Relaxed structures: R-3 BaSnF6(01-12) on Ia-3 Lu2O3(110)

2 cells of BaSnF6(01-12) on 1 of Lu2O3(110), with [20-2-1] along [1-1-1]; the film is strained by +4.9% and −1.1% in the plane and −1.7% along its normal. The learned potential PET-MAD placed the film on the substrate, for up to three pairs of terminations. DFT then relaxed up to 6 Å on each side of the interface, with the rest of the substrate held and the rest of the film rigid, and the same atoms of each slab alone.

The interface (12 Ba, 72 F, 40 Lu, 60 O and 12 Sn atoms), relaxed in r2SCAN+rVV10:
196
Lattice="8.8676 0 0 -2.9559 8.3605 0 0 0 50.4" pbc="T T F"
O 4.967 0.748 6.784
O 5.231 7.742 6.786
Lu 1.667 4.94 6.858
O 3.803 4.956 6.863
Lu 4.214 2.812 7.05
O -0.438 5.33 6.953
O 1.951 2.932 7.127
Lu -1.708 7.018 7.07
Lu 7.052 1.133 7.23
O 6.278 3.157 7.177
Lu 4.241 6.384 8.364
O -0.742 8.266 8.395
O 1.949 6.173 8.525
Lu -1.437 4.136 8.615
O -0.464 2.188 8.68
Lu 1.444 8.334 8.698
O 6.373 6.112 8.793
Lu 1.635 1.945 8.996
O 3.904 2.103 9.04
O 6.568 0.085 9.055
O 6.369 3.146 10.405
O 3.954 5.439 10.378
Lu -1.287 7.152 10.357
O -0.446 5.077 10.499
Lu 7.564 1.327 10.568
Lu 1.678 5.506 10.59
O 1.973 3.367 10.658
O 0.807 7.6 10.741
O 0.82 0.745 10.755
Lu 4.249 3.291 10.806
O 3.788 8.356 12.079
Lu 7.194 4.319 12.159
O -2.252 6.504 12.164
O 3.659 1.77 12.314
Lu 1.478 2.09 12.399
Lu 4.434 6.27 12.399
O -0.704 2.41 12.484
O 2.252 6.037 12.634
Lu 1.674 8.222 12.639
O 5.079 4.185 12.719
Lu 7.586 0.906 13.969
O 2.123 3.41 14.045
O 0.971 0.819 14.13
O -0.832 4.946 14.053
Lu 4.238 2.858 14.209
Lu -1.674 7.038 14.209
O 0.449 7.459 14.288
O 5.463 1.048 14.373
Lu 1.282 5.364 14.449
O 4.941 7.134 14.365
O 5.208 4.094 15.699
O 7.896 2.046 15.784
Lu 1.282 2.229 15.779
O 2.507 6.411 15.934
Lu 4.434 0 16.019
Lu -1.478 4.18 16.019
O 3.405 1.95 16.104
O 0.703 4.267 16.339
Lu 4.63 6.132 16.259
O -1.985 6.315 16.254
Lu 4.63 2.997 17.589
O 0.971 1.226 17.674
O 0.449 7.312 17.666
O 5.463 0.901 17.75
Lu 7.586 1.322 17.829
Lu 1.674 5.503 17.829
O 4.941 7.541 17.908
O 6.744 3.414 17.985
O 3.788 4.951 17.994
Lu -1.674 7.454 18.07
O 0.843 4.187 19.331
Lu 4.227 0.143 19.394
O 3.652 2.326 19.383
Lu 1.472 2.098 19.619
O 6.614 5.945 19.553
Lu 4.438 6.285 19.653
O 2.253 6.602 19.735
O 8.172 1.842 19.875
Lu -1.265 4.032 19.859
O -0.858 8.352 19.924
O 5.083 0.816 21.262
Lu 1.703 5.116 21.262
Lu 4.26 2.916 21.387
O 3.93 5.036 21.367
Lu -1.635 7.037 21.446
O 5.121 7.543 21.387
O 6.391 3.291 21.521
O 2.002 2.956 21.573
O -0.448 5.231 21.603
Lu 7.207 1.171 21.761
O -0.573 8.304 22.698
O 2.019 6.291 23.061
Lu 4.189 6.469 23.09
Lu 4.481 0.003 23.161
O -0.4 2.238 23.151
Lu -1.354 4.138 23.177
Lu 1.643 1.762 23.3
O 3.877 2.177 23.382
O 6.57 0.126 23.522
O 6.404 6.017 23.61
F 3.802 4.587 24.396
F 6.075 3.203 24.578
F 0.731 0.195 24.767
F -0.115 4.564 24.799
Sn 4.153 2.74 25.245
F 4.184 0.602 25.314
F 2.059 2.505 25.268
F 4.519 6.791 25.332
Sn -2.324 6.643 25.492
Ba 7.82 1.67 25.912
Ba 1.913 5.872 25.918
F -0.496 6.926 26.224
F 6.365 5.068 26.651
F 5.35 2.299 26.791
F 3.456 3.815 26.81
F 6.094 7.753 27.124
F 3.378 8.33 27.281
F 0.481 4.258 27.352
F 1.142 1.764 28.271
F 3.986 5.936 28.335
F 7.471 2.796 28.588
F 1.473 7.056 28.591
Sn 0.418 3.4 29.094
Ba 4.824 3.497 29.076
Ba -1.16 7.567 29.124
Sn 3.325 7.613 29.091
F 2.189 4.138 29.608
F 5.101 8.348 29.634
F 5.618 0.939 29.896
F -0.276 5.083 29.918
F 2.994 1.641 30.41
F 5.949 5.821 30.41
F 0.348 2.648 30.895
F 3.304 6.828 30.895
F 6.591 3.377 31.33
F 0.679 7.557 31.33
F 1.185 0.102 31.711
F 4.141 4.283 31.711
Sn 2.962 0.839 32.21
Ba 7.398 0.837 32.21
Ba 1.486 5.017 32.21
Sn 5.918 5.019 32.21
F 4.742 1.572 32.709
F -1.17 5.752 32.709
F 2.293 2.48 33.09
F 5.249 6.66 33.09
F -0.332 3.208 33.524
F 2.624 7.388 33.524
F 2.934 0.035 34.009
F 5.89 4.215 34.009
F 0.309 0.764 34.444
F 3.265 4.944 34.444
F 6.727 1.669 34.825
F 0.815 5.85 34.825
Sn -0.363 2.406 35.324
Ba 4.072 2.404 35.324
Ba -1.84 6.584 35.324
Sn 2.593 6.586 35.324
F 1.416 3.139 35.823
F 4.372 7.319 35.823
F -1.033 4.047 36.204
F 1.923 8.227 36.204
F 2.254 0.595 36.638
F 5.21 4.775 36.638
F -0.391 1.602 37.123
F 2.565 5.782 37.123
F 5.851 2.331 37.558
F -0.06 6.511 37.558
F 3.397 3.27 37.971
F -2.515 7.45 37.971
Sn 5.19 3.981 38.422
Sn -0.722 8.161 38.422
Ba 0.784 3.997 38.514
Ba 3.74 8.177 38.514
F 4.047 0.451 38.925
F 7.003 4.631 38.925
F 1.653 1.49 39.261
F 4.609 5.67 39.261
F 7.942 2.17 39.916
F 2.03 6.35 39.916
F 5.086 3.246 40.254
F -0.825 7.427 40.254
F 2.419 3.841 40.778
F 5.375 8.021 40.778
F 5.969 0.802 41.106
F 0.058 4.982 41.106
Ba 3.401 1.412 41.438
Ba 6.357 5.592 41.438
Sn 7.806 1.375 41.736
Sn 1.894 5.555 41.736
F 0.867 1.66 42.088
F 3.823 5.84 42.088
F 7.049 3.091 42.38
F 1.137 7.271 42.38
F 7.612 0.418 43.388
F 1.7 4.599 43.388

The strained slab of R-3 BaSnF6(01-12) alone (12 Ba, 72 F and 12 Sn atoms), relaxed in r2SCAN+rVV10:
96
Lattice="8.8676 0 0 -2.9559 8.3605 0 0 0 33.6" pbc="T T F"
F 3.926 2.906 7.203
F -1.985 7.087 7.204
F 4.464 0.257 8.234
F -1.447 4.437 8.234
F 1.791 1.675 8.511
F 4.747 5.856 8.51
Sn 3.712 1.977 8.862
Sn 6.668 6.157 8.863
Ba 8.113 1.945 9.148
Ba 2.201 6.125 9.148
F 5.543 2.549 9.498
F -0.368 6.731 9.498
F 3.189 3.698 9.802
F -2.722 7.878 9.802
F 6.444 0.088 10.3
F 0.533 4.267 10.3
F 3.565 1.197 10.683
F 6.52 5.377 10.683
F 0.981 1.859 11.319
F 3.937 6.04 11.319
F 7.473 2.922 11.635
F 1.561 7.102 11.635
Sn 0.416 3.559 12.141
Ba 4.821 3.552 12.052
Ba -1.091 7.733 12.052
Sn 3.372 7.739 12.141
F 8.117 0.077 12.604
F 2.205 4.257 12.604
F 5.689 1.067 12.94
F -0.223 5.247 12.94
F 3.012 1.772 13.45
F 5.968 5.952 13.45
F 0.367 2.778 13.935
F 3.323 6.959 13.935
F 6.61 3.507 14.37
F 0.698 7.688 14.37
F 1.203 0.233 14.751
F 4.159 4.413 14.751
Sn 2.981 0.969 15.25
Ba 7.416 0.967 15.249
Ba 1.505 5.148 15.249
Sn 5.937 5.149 15.25
F 4.761 1.702 15.749
F -1.151 5.883 15.749
F 2.312 2.611 16.13
F 5.267 6.791 16.13
F -0.314 3.339 16.564
F 2.642 7.519 16.564
F 2.953 0.165 17.049
F 5.909 4.345 17.049
F 0.328 0.894 17.484
F 3.284 5.074 17.484
F 6.745 1.8 17.865
F 0.834 5.98 17.865
Sn -0.345 2.536 18.364
Ba 4.09 2.534 18.364
Ba -1.821 6.715 18.364
Sn 2.611 6.716 18.364
F 1.435 3.27 18.863
F 4.391 7.45 18.863
F -1.014 4.178 19.244
F 1.942 8.358 19.244
F 2.272 0.725 19.678
F 5.228 4.906 19.678
F -0.373 1.732 20.163
F 2.583 5.912 20.163
F 5.87 2.461 20.598
F -0.042 6.642 20.598
F 3.416 3.4 21.011
F -2.496 7.581 21.011
Sn 5.208 4.111 21.462
Sn -0.704 8.291 21.462
Ba 0.802 4.127 21.554
Ba 3.758 8.307 21.554
F 4.065 0.581 21.965
F 7.021 4.761 21.965
F 1.672 1.621 22.3
F 4.627 5.801 22.3
F 7.96 2.3 22.956
F 2.049 6.481 22.956
F 5.105 3.377 23.294
F -0.807 7.557 23.294
F 2.438 3.971 23.818
F 5.394 8.151 23.818
F 5.988 0.933 24.146
F 0.076 5.113 24.146
Ba 3.42 1.542 24.478
Ba 6.376 5.722 24.478
Sn 7.824 1.505 24.776
Sn 1.913 5.685 24.776
F 0.886 1.791 25.128
F 3.842 5.971 25.128
F 7.067 3.221 25.42
F 1.156 7.401 25.42
F 7.63 0.549 26.427
F 1.718 4.729 26.427

The interface (12 Ba, 72 F, 40 Lu, 60 O and 12 Sn atoms), relaxed in r2SCAN+rVV10:
196
Lattice="8.8676 0 0 -2.9559 8.3605 0 0 0 50.4" pbc="T T F"
O 3.718 2.289 6.836
O 0.826 4.126 6.753
Lu 4.181 0.213 6.983
O 6.438 5.718 6.975
O 2.374 6.754 6.993
Lu 1.488 2.146 7.157
Lu 4.46 6.322 7.194
O 8.203 1.874 7.344
Lu -1.201 4.028 7.335
O 2.187 0.006 7.376
Lu 1.667 5.172 8.425
O 3.911 5.049 8.736
O 5.08 7.588 8.706
O 5.077 0.771 8.764
Lu 4.254 2.891 8.839
Lu -1.661 7.018 8.754
O 1.996 2.998 9.034
O 6.369 3.281 9.002
O -0.438 5.22 8.991
Lu 7.225 1.225 9.099
O 1.968 6.208 10.432
O -0.718 8.261 10.354
Lu 4.228 6.411 10.482
O -0.435 2.232 10.627
Lu -1.466 4.191 10.698
Lu 1.472 8.357 10.713
O 6.359 6.129 10.774
Lu 1.685 1.959 10.926
O 3.935 2.155 10.933
O 6.63 0.071 11.039
Lu -1.282 7.177 12.284
O 6.361 3.132 12.361
O -0.449 5.082 12.445
O 3.927 5.407 12.368
Lu 7.586 1.322 12.524
Lu 1.674 5.503 12.524
O 1.985 3.361 12.603
O 0.832 0.77 12.688
O 0.832 7.595 12.68
Lu 4.238 3.274 12.764
O 3.788 8.356 14.015
Lu 7.194 4.319 14.094
O -2.252 6.504 14.1
O 3.659 1.77 14.25
Lu 1.478 2.09 14.335
Lu 4.434 6.27 14.335
O -0.704 2.41 14.419
O 2.252 6.037 14.569
Lu 1.674 8.222 14.575
O 5.079 4.185 14.654
Lu 7.586 0.906 15.905
O 2.123 3.41 15.981
O -0.832 4.946 15.989
O 0.971 0.819 16.066
Lu 4.238 2.858 16.145
Lu -1.674 7.038 16.145
O 0.449 7.459 16.224
O 5.463 1.048 16.309
O 4.941 7.134 16.301
Lu 1.282 5.364 16.385
O 5.208 4.094 17.635
O 7.896 2.046 17.72
Lu 1.282 2.229 17.715
O 2.507 6.411 17.87
Lu 4.434 0 17.955
O 3.405 1.95 18.04
Lu -1.478 4.18 17.955
Lu 4.63 6.132 18.195
O -1.985 6.315 18.19
O 0.703 4.267 18.275
Lu 4.626 2.994 19.493
O 5.483 0.911 19.633
O 0.976 1.244 19.63
O 0.457 7.29 19.58
Lu 7.597 1.321 19.738
Lu 1.686 5.491 19.786
O 4.986 7.544 19.847
O 3.794 4.945 19.889
O 6.758 3.471 19.984
Lu -1.652 7.475 19.994
O 3.581 2.307 21.212
Lu 4.277 0.121 21.292
O 0.791 4.26 21.451
O 6.72 5.995 21.603
Lu 4.46 6.234 21.587
O 2.315 6.583 21.611
O 8.137 1.911 21.74
Lu 1.472 2.09 21.698
O 2.159 0.04 21.886
Lu -1.271 4.053 21.869
O 5.297 0.971 22.892
O 4.037 4.867 23.094
Lu 4.265 2.833 23.186
Lu 1.888 5.117 23.218
O 4.992 7.411 23.302
Lu 7.273 0.997 23.401
Lu -1.76 7.284 23.352
O 2.207 2.968 23.526
O 6.702 3.22 23.803
O -0.11 5.941 23.9
F 0.582 1.003 24.021
F 2.22 6.947 24.559
F 4.485 2.706 25.382
F 1.55 4.772 25.511
F -1.59 7.271 25.48
F 6.896 1.056 25.555
Sn 0.492 6.549 25.734
Sn 6.449 3.049 25.763
F 3.481 0.151 26.143
Ba 1.857 2.26 26.067
Ba 4.439 6.751 26.061
F 6.218 4.935 26.178
F -0.585 3.225 26.476
F 2.038 6.759 27.114
F 0.496 0.45 27.363
F 3.778 4.52 27.42
F -0.372 6.055 27.439
F 5.97 2.602 27.619
F 1.257 4.036 28.383
F 4.038 8.341 28.393
F 3.163 2.189 28.66
F 5.912 6.428 28.656
Ba -1.387 4.187 29.147
Sn 3.041 4.108 29.188
Ba 1.476 8.226 29.181
Sn 5.857 8.328 29.172
F 0.048 1.882 29.682
F 3.06 6.029 29.712
F -1.164 8.267 29.913
F 4.818 4.096 30.062
F 6.34 1.805 30.497
F 0.428 5.985 30.497
F 2.259 3.827 30.982
F 5.215 8.007 30.982
F 3.821 1.595 31.416
F 6.777 5.775 31.416
F -0.42 3.767 31.798
F 2.536 7.947 31.798
Ba 1.157 1.509 32.296
Sn 5.593 1.508 32.297
Sn -0.318 5.688 32.297
Ba 4.113 5.689 32.296
F 5.692 3.43 32.796
F -0.22 7.611 32.796
F 7.364 1.424 33.177
F 1.452 5.604 33.177
F 3.014 3.372 33.611
F 5.97 7.552 33.611
F 4.845 1.213 34.096
F -1.067 5.394 34.096
F 0.495 3.162 34.531
F 3.451 7.342 34.531
F 2.166 1.154 34.912
F 5.122 5.334 34.912
Sn 2.268 3.075 35.411
Ba 6.699 3.076 35.411
Ba 0.788 7.256 35.411
Sn 5.224 7.255 35.411
F 8.278 0.817 35.91
F 2.366 4.997 35.91
F 4.039 2.991 36.291
F -1.873 7.171 36.291
F 5.6 0.759 36.725
F -0.312 4.939 36.725
F 1.519 2.78 37.21
F 4.475 6.961 37.21
F 3.082 0.549 37.645
F 6.037 4.729 37.645
F 7.741 2.728 38.058
F 1.829 6.908 38.058
Sn 4.858 0.475 38.509
Sn -1.054 4.655 38.509
Ba 0.43 0.506 38.601
Ba 3.385 4.687 38.601
F 4.866 2.401 39.012
F -1.046 6.581 39.012
F 6.644 0.491 39.347
F 0.732 4.671 39.347
F 2.233 2.466 40.002
F 5.189 6.646 40.002
F 4.2 0.133 40.34
F 7.156 4.313 40.34
F -0.263 1.997 40.865
F 2.693 6.177 40.865
F 1.601 0.15 41.193
F 4.557 4.331 41.193
Ba 5.988 2.113 41.525
Ba 0.076 6.293 41.525
Sn 1.528 2.073 41.822
Sn 4.484 6.253 41.822
F 1.155 3.987 42.175
F 4.111 8.167 42.175
F 3.399 1.931 42.467
F 6.355 6.112 42.467
F 0.692 1.571 43.474
F 3.648 5.751 43.474
